Relaxed point defects in Ac6O5I6 (Pmm2)

Each is one defect in a periodic cell, named by the atoms that it adds and removes. Nearby atoms may have rearranged, and its site needn't be the most stable one. Unless it was free, the lattice is the bulk crystal's, which may come from another functional.

I in place of one Ac atom (Ac17I19O15, charge -1, atomic moments summing to 0.3 μB), loosely relaxed in r2SCAN+rVV10:
51
Lattice="-4.3043 0 8.9392 -8.6086 0 -8.9392 -4.3043 -12.9485 0" pbc="T T T"
I -10.781 -8.608 -7.237
I -10.768 -4.347 -7.229
I -8.621 -10.778 -4.355
I -12.843 -10.832 -4.329
I -12.824 -6.48 -4.26
I -8.601 -2.137 -4.348
I -8.543 -6.471 -4.228
Ac -6.383 -8.823 -2.6
Ac -6.383 -4.118 -2.599
Ac -10.707 -4.305 -2.454
Ac -10.729 -0.028 -2.459
Ac -10.743 -12.907 -2.425
Ac -10.706 -8.643 -2.445
O -4.248 -3.843 -1.667
O -14.979 -10.839 -1.282
O -12.915 -8.601 -1.274
O -12.91 -4.35 -1.278
O -2.067 -2.124 -1.273
O -6.492 -10.827 -1.249
O -10.726 -10.744 -1.205
O -8.52 -8.553 -1.186
O -8.522 -4.393 -1.193
O -10.722 -2.196 -1.22
O -6.492 -2.122 -1.241
O -8.587 -0.003 -1.217
O -4.29 0 -1.222
I -5.414 -6.475 -0.545
Ac -12.919 -10.763 0.001
Ac -8.57 -10.778 0.045
Ac -4.276 -10.768 -0.03
Ac -12.991 -6.472 -0.026
Ac -12.909 -2.18 -0.01
Ac -8.577 -2.173 0.041
Ac -4.279 -2.193 -0.013
Ac -8.594 -6.471 0.22
I -15.064 -12.939 1.804
I -10.76 -12.909 1.799
I -10.812 -8.585 1.83
I -10.811 -4.353 1.832
I -2.112 -0.054 1.814
I -6.558 -8.871 2.057
I -6.572 -4.085 2.067
I -8.655 -10.988 4.486
I -8.668 -1.946 4.496
I -8.604 -6.478 4.558
I -4.236 -2.156 4.604
Ac -6.463 -8.774 6.31
Ac -6.466 -4.191 6.32
Ac -6.441 -0.015 6.467
O -8.549 -9.105 7.266
O -4.27 -0.002 7.691

I in place of one Ac atom (Ac17I19O15, charge -3, atomic moments summing to 0.4 μB), relaxed in r2SCAN+rVV10:
51
Lattice="-4.3043 0 8.9392 -8.6086 0 -8.9392 -4.3043 -12.9485 0" pbc="T T T"
I -10.762 -8.657 -7.206
I -10.742 -4.296 -7.194
I -8.635 -6.473 -4.386
I -12.82 -10.853 -4.325
I -8.594 -10.772 -4.321
I -12.792 -6.485 -4.336
I -8.571 -2.148 -4.324
Ac -15.043 -12.938 -2.471
Ac -6.419 -8.671 -2.52
Ac -10.703 -8.644 -2.453
Ac -10.707 -4.304 -2.472
Ac -6.42 -4.28 -2.521
Ac -6.439 -0.005 -2.418
O -4.25 -3.849 -1.703
O -14.98 -10.829 -1.268
O -12.871 -8.638 -1.288
O -12.865 -4.31 -1.291
O -2.066 -2.128 -1.255
O -12.9 -12.947 -1.232
O -10.725 -10.779 -1.224
O -6.503 -10.821 -1.22
O -8.559 -8.626 -1.172
O -8.567 -4.324 -1.183
O -10.729 -2.159 -1.25
O -6.5 -2.148 -1.205
O -4.295 -0.026 -1.211
I -5.206 -6.471 -0.291
Ac -4.282 -10.736 -0.062
Ac -13.041 -6.469 -0.077
Ac -12.912 -10.753 -0.019
Ac -8.582 -10.793 0.042
Ac -12.901 -2.179 -0.033
Ac -8.597 -2.163 0.03
Ac -4.28 -2.239 -0.04
Ac -8.501 -6.472 0.116
I -15.077 -12.918 1.791
I -10.767 -12.918 1.795
I -10.777 -8.589 1.782
I -10.781 -4.331 1.787
I -2.108 -0.058 1.812
I -6.596 -8.918 2.108
I -6.613 -4.04 2.108
I -8.708 -10.997 4.486
I -8.719 -1.937 4.5
I -8.656 -6.478 4.556
I -4.223 -2.131 4.609
Ac -6.455 -8.682 6.325
Ac -6.455 -4.27 6.324
Ac -6.453 -0.012 6.481
O -8.555 -9.098 7.239
O -8.58 -12.933 7.681

I in place of one O atom (Ac18I19O14, charge +1), loosely relaxed in r2SCAN+rVV10:
51
Lattice="-4.3043 0 8.9392 -8.6086 0 -8.9392 -4.3043 -12.9485 0" pbc="T T T"
I -10.736 -8.668 -7.039
I -8.457 -10.977 -4.502
I -12.936 -10.839 -4.387
I -8.547 -6.376 -4.419
I -8.646 -2.177 -4.333
Ac -10.438 -8.804 -2.97
Ac -6.439 -8.705 -2.591
Ac -6.44 -0.045 -2.566
Ac -6.437 -4.28 -2.538
Ac -10.783 -0.054 -2.519
Ac -10.833 -4.313 -2.443
O -10.751 -10.811 -1.402
O -8.592 -8.635 -1.413
O -15.071 -10.813 -1.339
O -6.451 -10.786 -1.288
O -4.321 -8.642 -1.335
I -12.884 -8.155 -1.264
O -8.62 -4.379 -1.29
O -6.454 -2.179 -1.301
O -8.605 -0.048 -1.291
O -4.318 -0.007 -1.284
O -4.299 -4.376 -1.238
O -10.776 -2.181 -1.219
O -2.135 -2.183 -1.183
O -12.904 -4.333 -1.015
Ac -8.635 -10.788 -0.09
Ac -8.59 -2.215 -0.06
Ac -12.901 -11.006 -0.003
Ac -4.29 -10.778 -0.032
Ac -8.604 -6.508 -0.02
Ac -4.318 -6.503 0.041
Ac -4.327 -2.17 -0.036
Ac -12.91 -2.09 0.066
Ac -12.9 -5.989 0.81
I -15.044 -12.941 1.847
I -6.482 -12.902 1.797
I -10.727 -8.667 1.848
I -6.495 -8.677 1.822
I -6.476 -4.348 1.757
I -6.443 -0.059 1.771
I -10.566 -4.089 2.016
I -2.339 -4.085 1.994
I -8.711 -10.98 4.471
I -4.343 -6.419 4.479
I -8.649 -6.419 4.594
I -8.514 -2.183 4.65
I -4.352 -2.182 4.651
Ac -6.771 -8.801 6.052
Ac -6.405 -4.328 6.544
Ac -6.447 -0.051 6.488
O -8.595 -12.945 7.711

I in place of one O atom (Ac18I19O14, charge -1), loosely relaxed in r2SCAN+rVV10:
51
Lattice="-4.3043 0 8.9392 -8.6086 0 -8.9392 -4.3043 -12.9485 0" pbc="T T T"
I -10.731 -4.376 -7.122
I -12.646 -8.535 -5.912
I -8.487 -10.935 -4.481
I -8.513 -2.217 -4.495
I -8.551 -6.414 -4.371
I -12.918 -11.316 -4.195
I -12.888 -6.115 -3.784
Ac -10.679 -8.734 -2.922
Ac -6.391 -8.696 -2.654
Ac -6.371 -4.268 -2.56
Ac -10.665 -4.079 -2.61
Ac -6.363 -0.141 -2.584
Ac -10.761 -0.061 -2.459
O -8.619 -8.651 -1.571
O -10.683 -10.853 -1.521
O -15.032 -10.831 -1.362
O -8.54 -4.263 -1.351
O -6.395 -10.783 -1.343
O -4.263 -8.621 -1.325
O -8.516 -0.14 -1.292
O -4.251 -0.063 -1.315
O -4.278 -4.313 -1.225
O -12.838 -4.091 -1.235
O -6.373 -2.206 -1.241
O -10.694 -2.13 -1.169
O -2.119 -2.105 -1.156
Ac -8.695 -6.493 -0.292
Ac -12.686 -6.324 -0.3
Ac -12.749 -10.891 -0.249
Ac -8.628 -10.776 -0.229
Ac -4.244 -10.715 -0.034
Ac -4.228 -6.518 -0.007
Ac -8.527 -2.185 0.018
Ac -4.263 -2.165 0.049
Ac -12.861 -2.114 0.103
I -14.483 -8.541 1.009
I -6.923 -8.597 1.474
I -10.663 -12.916 1.74
I -10.753 -8.663 1.66
I -14.968 -12.858 1.778
I -6.447 -12.853 1.775
I -10.65 -4.361 1.796
I -6.412 -4.416 1.772
I -8.55 -10.842 4.528
I -8.513 -2.182 4.501
I -4.289 -2.076 4.511
I -8.516 -6.452 4.64
Ac -6.423 -8.705 6.301
Ac -6.452 -4.159 6.497
Ac -6.383 -0.014 6.465
O -8.579 -12.94 7.738

I in place of one O atom (Ac18I19O14, charge -3), loosely relaxed in r2SCAN+rVV10:
51
Lattice="-4.3043 0 8.9392 -8.6086 0 -8.9392 -4.3043 -12.9485 0" pbc="T T T"
I -10.708 -8.714 -7.032
I -10.861 -3.999 -6.891
I -8.569 -6.365 -4.485
I -8.502 -10.993 -4.418
I -12.891 -10.846 -4.371
I -8.617 -2.101 -4.291
Ac -10.489 -8.744 -2.876
Ac -6.474 -8.658 -2.558
Ac -6.432 -4.324 -2.569
Ac -10.791 -0.056 -2.525
Ac -6.425 -0.027 -2.53
Ac -10.789 -4.467 -2.366
O -15.09 -10.822 -1.379
O -8.608 -8.727 -1.362
O -4.332 -8.733 -1.389
I -13.144 -7.877 -1.377
O -10.774 -10.8 -1.337
O -4.314 -4.374 -1.26
O -8.556 -4.329 -1.298
O -6.433 -2.169 -1.298
O -8.607 -0.008 -1.31
O -6.461 -10.823 -1.222
O -10.751 -2.157 -1.214
O -2.131 -2.2 -1.152
O -4.32 -0.01 -1.234
O -12.857 -4.307 -1.019
Ac -12.927 -10.846 -0.128
Ac -4.285 -10.766 -0.062
Ac -4.166 -6.556 -0.065
Ac -8.585 -2.198 -0.094
Ac -8.629 -10.787 -0.05
Ac -8.647 -6.509 -0.01
Ac -4.304 -2.229 -0.048
Ac -12.889 -2.138 0.046
Ac -12.751 -5.988 0.933
I -6.457 -4.343 1.736
I -6.49 -0.055 1.717
I -15.015 -12.867 1.787
I -6.464 -12.899 1.814
I -10.792 -8.741 1.832
I -6.514 -8.721 1.917
I -10.529 -3.872 2.138
I -4.282 -6.396 4.314
I -8.856 -11.101 4.444
I -8.732 -6.42 4.447
I -8.479 -2.157 4.71
I -4.347 -2.222 4.72
Ac -6.846 -8.857 5.839
Ac -6.454 -0.077 6.534
Ac -6.355 -4.573 6.639
O -8.592 -12.945 7.71

I in place of one O atom (Ac18I19O14, charge +2, atomic moments summing to 0.3 μB), loosely relaxed in r2SCAN+rVV10:
51
Lattice="-4.3043 0 8.9392 -8.6086 0 -8.9392 -4.3043 -12.9485 0" pbc="T T T"
I -10.731 -8.669 -7.009
I -8.453 -10.985 -4.502
I -12.943 -10.841 -4.403
I -8.543 -6.381 -4.419
I -8.651 -2.18 -4.315
Ac -10.444 -8.841 -3.019
Ac -6.435 -8.75 -2.625
Ac -6.433 -4.253 -2.559
Ac -6.439 -0.045 -2.572
Ac -10.782 -0.051 -2.515
Ac -10.838 -4.311 -2.446
O -15.057 -10.776 -1.355
O -10.76 -10.781 -1.431
O -8.597 -8.621 -1.446
O -6.451 -10.78 -1.297
O -4.324 -8.624 -1.35
I -12.868 -8.067 -1.271
O -8.625 -4.412 -1.289
O -6.455 -2.189 -1.31
O -8.604 -0.043 -1.291
O -4.323 -0.006 -1.281
O -4.302 -4.406 -1.235
O -10.78 -2.196 -1.229
O -2.129 -2.203 -1.182
O -12.897 -4.382 -0.971
Ac -8.642 -10.785 -0.095
Ac -8.594 -2.21 -0.056
Ac -12.9 -10.989 -0.015
Ac -4.285 -10.774 -0.031
Ac -8.653 -6.52 -0.045
Ac -4.281 -6.506 0.036
Ac -4.325 -2.168 -0.026
Ac -12.906 -2.09 0.085
Ac -12.907 -5.968 0.91
I -6.487 -4.373 1.738
I -15.038 -12.931 1.837
I -6.491 -12.894 1.786
I -6.502 -8.659 1.813
I -6.442 -0.061 1.759
I -10.723 -8.669 1.865
I -10.558 -4.057 2.05
I -2.347 -4.06 2.037
I -8.709 -10.984 4.47
I -4.336 -6.423 4.476
I -8.653 -6.428 4.595
I -8.502 -2.196 4.663
I -4.357 -2.196 4.679
Ac -6.768 -8.818 6.024
Ac -6.402 -4.336 6.55
Ac -6.445 -0.058 6.495
O -8.589 -12.943 7.72
